Relaxed structures from a DFT study of cyclo[CH2CH2CHCHCH] adsorbed on Si-terminated TiSi(210) (axes b < c < a)

They can include metastable forms and reference structures, such as a clean host or a free molecule. Learned potentials proposed many of the starting structures, and made any amorphous part.

A slab (C5H7Si32Ti32), relaxed in rev-vdW-DF2 with the first 36 atoms held:
76
Lattice="10.9641 0 0 -4.5495 8.8918 0 0 0 25" pbc="T T F"
Si -0.157 1.901 6
Si 4.657 3.206 6
Si -2.432 6.347 6
Si 2.382 7.652 6
Ti 2.087 3.151 6.142
Ti 6.984 4.295 6.142
Ti -0.188 7.597 6.142
Ti 4.709 8.741 6.142
Ti 1.447 0.019 6.636
Ti 6.344 1.162 6.636
Ti -0.828 4.465 6.636
Ti 4.069 5.608 6.636
Si 3.774 1.107 6.778
Si 8.588 2.413 6.778
Si 1.499 5.553 6.778
Si 6.313 6.859 6.778
Si 8.401 0.67 8.426
Si 2.251 1.975 8.426
Si 6.126 5.116 8.426
Si -0.024 6.421 8.426
Ti -0.319 1.92 8.568
Ti 4.578 3.064 8.568
Ti -2.594 6.366 8.568
Ti 2.303 7.51 8.568
Ti 7.73 3.234 9.062
Ti 1.663 4.377 9.062
Ti 5.455 7.68 9.062
Ti -0.612 8.823 9.062
Si 6.182 1.181 9.204
Si -0.907 4.322 9.204
Si 3.907 5.627 9.204
Si -3.182 8.768 9.204
Si -0.155 0.744 10.852
Si 3.72 3.885 10.852
Si -2.43 5.19 10.852
Si 1.445 8.331 10.852
Ti 8.229 0.694 11.046
Ti 2.171 1.822 11.035
Ti 5.954 5.145 11.03
Ti -0.101 6.267 11.039
Ti 5.314 2.002 11.508
Ti -0.753 3.141 11.515
Ti 3.051 6.435 11.538
Ti -3.02 7.588 11.5
Si 7.618 3.139 11.623
Si 1.517 4.34 11.622
Si -0.757 8.794 11.617
Si 5.352 7.571 11.652
Ti -0.225 0.64 13.35
Ti 3.577 3.908 13.34
Ti -2.489 5.083 13.348
Ti 1.294 8.396 13.342
Si 1.297 2.726 13.533
Si 6.168 3.933 13.484
Si -0.963 7.18 13.524
Si 3.885 8.375 13.48
Ti 0.614 5.248 13.74
Ti 2.94 0.833 13.76
Ti 7.851 1.907 13.765
Ti 5.624 6.366 13.875
Si 5.225 1.855 14.187
Si -0.957 3.178 14.198
Si -3.193 7.654 14.159
Si 2.876 6.319 14.308
H 4.877 4.625 16.159
C 3.389 6.356 16.234
C 4.737 5.702 16.27
H 5.492 8.755 16.268
H 3.104 8.553 16.371
C 5.728 6.594 16.548
H 2.616 5.757 16.738
H 6.772 6.32 16.698
C 3.62 7.735 16.898
C 5.159 7.944 16.935
H 3.218 7.709 17.923
H 5.509 8.216 17.946

A slab (C5H7Si32Ti32), relaxed in rev-vdW-DF2 with the first 36 atoms held:
76
Lattice="10.9641 0 0 -4.5495 8.8918 0 0 0 25" pbc="T T F"
Si -0.157 1.901 6
Si 4.657 3.206 6
Si -2.432 6.347 6
Si 2.382 7.652 6
Ti 2.087 3.151 6.142
Ti 6.984 4.295 6.142
Ti -0.188 7.597 6.142
Ti 4.709 8.741 6.142
Ti 1.447 0.019 6.636
Ti 6.344 1.162 6.636
Ti -0.828 4.465 6.636
Ti 4.069 5.608 6.636
Si 3.774 1.107 6.778
Si 8.588 2.413 6.778
Si 1.499 5.553 6.778
Si 6.313 6.859 6.778
Si 8.401 0.67 8.426
Si 2.251 1.975 8.426
Si 6.126 5.116 8.426
Si -0.024 6.421 8.426
Ti -0.319 1.92 8.568
Ti 4.578 3.064 8.568
Ti -2.594 6.366 8.568
Ti 2.303 7.51 8.568
Ti 7.73 3.234 9.062
Ti 1.663 4.377 9.062
Ti 5.455 7.68 9.062
Ti -0.612 8.823 9.062
Si 6.182 1.181 9.204
Si -0.907 4.322 9.204
Si 3.907 5.627 9.204
Si -3.182 8.768 9.204
Si -0.155 0.744 10.852
Si 3.72 3.885 10.852
Si -2.43 5.19 10.852
Si 1.445 8.331 10.852
Ti 8.231 0.692 11.035
Ti 2.172 1.818 11.039
Ti 5.954 5.14 11.038
Ti -0.102 6.266 11.04
Ti 5.32 1.999 11.504
Ti -0.747 3.138 11.494
Ti 3.04 6.442 11.519
Ti -3.022 7.597 11.536
Si 7.623 3.131 11.616
Si 1.521 4.337 11.625
Si 5.345 7.583 11.627
Si -0.759 8.803 11.651
Ti -2.483 5.041 13.334
Ti 1.322 8.338 13.347
Ti -0.214 0.613 13.355
Ti 3.593 3.901 13.352
Si 1.318 2.702 13.512
Si 6.184 3.902 13.518
Si -0.963 7.136 13.46
Si 3.903 8.348 13.533
Ti 5.547 6.311 13.741
Ti 7.869 1.893 13.756
Ti 0.658 5.252 13.766
Ti 2.938 0.819 13.884
Si 5.259 1.825 14.17
Si -0.935 3.172 14.156
Si 2.948 6.259 14.2
Si -3.233 7.531 14.302
H -0.011 1.276 15.96
H 3.892 0.034 16.172
C -2.672 7.849 16.218
C 2.806 0.121 16.261
C 2.12 1.284 16.468
H 2.573 2.272 16.558
H -2.239 6.9 16.563
C 0.671 0.987 16.789
H 6.127 7.879 16.759
C -3.881 8.354 17.029
H 0.316 1.564 17.658
H -3.688 8.15 18.097

A slab (C5H7Si32Ti32), relaxed in rev-vdW-DF2 with the first 36 atoms held:
76
Lattice="10.9641 0 0 -4.5495 8.8918 0 0 0 25" pbc="T T F"
Si -0.157 1.901 6
Si 4.657 3.206 6
Si -2.432 6.347 6
Si 2.382 7.652 6
Ti 2.087 3.151 6.142
Ti 6.984 4.295 6.142
Ti -0.188 7.597 6.142
Ti 4.709 8.741 6.142
Ti 1.447 0.019 6.636
Ti 6.344 1.162 6.636
Ti -0.828 4.465 6.636
Ti 4.069 5.608 6.636
Si 3.774 1.107 6.778
Si 8.588 2.413 6.778
Si 1.499 5.553 6.778
Si 6.313 6.859 6.778
Si 8.401 0.67 8.426
Si 2.251 1.975 8.426
Si 6.126 5.116 8.426
Si -0.024 6.421 8.426
Ti -0.319 1.92 8.568
Ti 4.578 3.064 8.568
Ti -2.594 6.366 8.568
Ti 2.303 7.51 8.568
Ti 7.73 3.234 9.062
Ti 1.663 4.377 9.062
Ti 5.455 7.68 9.062
Ti -0.612 8.823 9.062
Si 6.182 1.181 9.204
Si -0.907 4.322 9.204
Si 3.907 5.627 9.204
Si -3.182 8.768 9.204
Si -0.155 0.744 10.852
Si 3.72 3.885 10.852
Si -2.43 5.19 10.852
Si 1.445 8.331 10.852
Ti 8.224 0.696 11.042
Ti 2.174 1.823 11.039
Ti 5.955 5.141 11.045
Ti -0.103 6.27 11.034
Ti 5.337 1.993 11.529
Ti -0.744 3.144 11.497
Ti 3.038 6.448 11.494
Ti -3.033 7.586 11.517
Si 1.519 4.347 11.614
Si 5.334 7.591 11.627
Si -0.759 8.787 11.621
Si 7.633 3.125 11.662
Ti 3.573 3.93 13.347
Ti -2.506 5.096 13.345
Ti 1.294 8.341 13.348
Ti -0.228 0.634 13.356
Si 1.298 2.733 13.52
Si 6.152 3.949 13.466
Si -0.986 7.171 13.529
Si 3.882 8.392 13.518
Ti 2.891 0.809 13.746
Ti 0.656 5.275 13.75
Ti 5.571 6.363 13.767
Ti 7.823 1.905 13.947
Si -0.933 3.22 14.13
Si 5.15 1.864 14.22
Si 2.954 6.284 14.16
Si -3.232 7.63 14.2
H 1.103 8.46 15.831
C 6.125 1.738 16.075
C 7.532 2.16 16.231
H 7.844 3.205 16.214
H 3.318 7.831 16.412
C 8.361 1.086 16.462
C 6.093 0.267 16.573
H 9.436 1.167 16.621
H 5.43 2.424 16.582
C 3.012 8.776 16.888
H 5.447 0.175 17.459
H 3.16 8.637 17.975

A slab (C5H7Si32Ti32), relaxed in rev-vdW-DF2 with the first 36 atoms held:
76
Lattice="10.9641 0 0 -4.5495 8.8918 0 0 0 25" pbc="T T F"
Si -0.157 1.901 6
Si 4.657 3.206 6
Si -2.432 6.347 6
Si 2.382 7.652 6
Ti 2.087 3.151 6.142
Ti 6.984 4.295 6.142
Ti -0.188 7.597 6.142
Ti 4.709 8.741 6.142
Ti 1.447 0.019 6.636
Ti 6.344 1.162 6.636
Ti -0.828 4.465 6.636
Ti 4.069 5.608 6.636
Si 3.774 1.107 6.778
Si 8.588 2.413 6.778
Si 1.499 5.553 6.778
Si 6.313 6.859 6.778
Si 8.401 0.67 8.426
Si 2.251 1.975 8.426
Si 6.126 5.116 8.426
Si -0.024 6.421 8.426
Ti -0.319 1.92 8.568
Ti 4.578 3.064 8.568
Ti -2.594 6.366 8.568
Ti 2.303 7.51 8.568
Ti 7.73 3.234 9.062
Ti 1.663 4.377 9.062
Ti 5.455 7.68 9.062
Ti -0.612 8.823 9.062
Si 6.182 1.181 9.204
Si -0.907 4.322 9.204
Si 3.907 5.627 9.204
Si -3.182 8.768 9.204
Si -0.155 0.744 10.852
Si 3.72 3.885 10.852
Si -2.43 5.19 10.852
Si 1.445 8.331 10.852
Ti 8.229 0.699 11.03
Ti 2.174 1.821 11.038
Ti 5.954 5.14 11.046
Ti -0.103 6.268 11.035
Ti 5.326 1.989 11.538
Ti -0.745 3.142 11.499
Ti 3.04 6.448 11.507
Ti -3.028 7.587 11.515
Si 1.518 4.348 11.617
Si 5.344 7.585 11.623
Si -0.757 8.786 11.622
Si 7.627 3.126 11.652
Ti -0.214 0.637 13.347
Ti 3.57 3.95 13.342
Ti -2.499 5.086 13.349
Ti 1.302 8.356 13.34
Si 1.312 2.734 13.524
Si 6.16 3.929 13.479
Si -0.977 7.172 13.533
Si 3.894 8.379 13.484
Ti 2.891 0.803 13.74
Ti 0.665 5.279 13.76
Ti 5.577 6.354 13.765
Ti 7.899 1.92 13.875
Si -0.917 3.208 14.158
Si 2.95 6.301 14.187
Si -3.231 7.625 14.198
Si 5.152 1.875 14.312
H 7.144 0.177 16.159
C 5.672 1.922 16.236
C 7.014 1.256 16.27
H 7.805 4.306 16.277
H 5.415 4.123 16.353
C 8.014 2.139 16.544
H 4.896 1.332 16.747
H 9.056 1.855 16.691
C 5.917 3.303 16.891
C 7.458 3.493 16.936
H 5.506 3.292 17.912
H 7.806 3.754 17.951

A slab (C5H7Si32Ti32), relaxed in rev-vdW-DF2 with the first 36 atoms held:
76
Lattice="10.9641 0 0 -4.5495 8.8918 0 0 0 25" pbc="T T F"
Si -0.157 1.901 6
Si 4.657 3.206 6
Si -2.432 6.347 6
Si 2.382 7.652 6
Ti 2.087 3.151 6.142
Ti 6.984 4.295 6.142
Ti -0.188 7.597 6.142
Ti 4.709 8.741 6.142
Ti 1.447 0.019 6.636
Ti 6.344 1.162 6.636
Ti -0.828 4.465 6.636
Ti 4.069 5.608 6.636
Si 3.774 1.107 6.778
Si 8.588 2.413 6.778
Si 1.499 5.553 6.778
Si 6.313 6.859 6.778
Si 8.401 0.67 8.426
Si 2.251 1.975 8.426
Si 6.126 5.116 8.426
Si -0.024 6.421 8.426
Ti -0.319 1.92 8.568
Ti 4.578 3.064 8.568
Ti -2.594 6.366 8.568
Ti 2.303 7.51 8.568
Ti 7.73 3.234 9.062
Ti 1.663 4.377 9.062
Ti 5.455 7.68 9.062
Ti -0.612 8.823 9.062
Si 6.182 1.181 9.204
Si -0.907 4.322 9.204
Si 3.907 5.627 9.204
Si -3.182 8.768 9.204
Si -0.155 0.744 10.852
Si 3.72 3.885 10.852
Si -2.43 5.19 10.852
Si 1.445 8.331 10.852
Ti 8.222 0.704 11.046
Ti 2.173 1.821 11.043
Ti 5.957 5.143 11.039
Ti -0.1 6.271 11.039
Ti 5.324 2.004 11.505
Ti -0.756 3.125 11.533
Ti 3.039 6.444 11.511
Ti -3.023 7.585 11.51
Si 1.512 4.34 11.627
Si 5.341 7.591 11.621
Si -0.753 8.794 11.622
Si 7.622 3.136 11.662
Ti -0.183 0.631 13.337
Ti -2.504 5.135 13.333
Ti 1.324 8.377 13.346
Ti 3.604 3.943 13.353
Si 1.334 2.746 13.546
Si 6.189 3.934 13.518
Si -0.949 7.188 13.53
Si 3.918 8.408 13.503
Ti 2.95 0.839 13.762
Ti 0.713 5.324 13.757
Ti 5.61 6.365 13.754
Ti 7.921 1.934 13.945
Si 5.217 1.86 14.152
Si -0.905 3.317 14.207
Si 3.002 6.319 14.189
Si -3.193 7.631 14.186
H 0.013 0.816 15.686
C 9.519 2.477 16.04
C 8.081 2.158 16.229
H 7.295 2.918 16.254
H 4.796 8.067 16.251
C 7.89 0.811 16.426
C 10.27 1.189 16.457
H 6.916 0.35 16.592
H -1.156 3.376 16.607
C 9.184 0.132 16.776
H -0.049 1.386 17.328
H 4.615 8.783 17.855
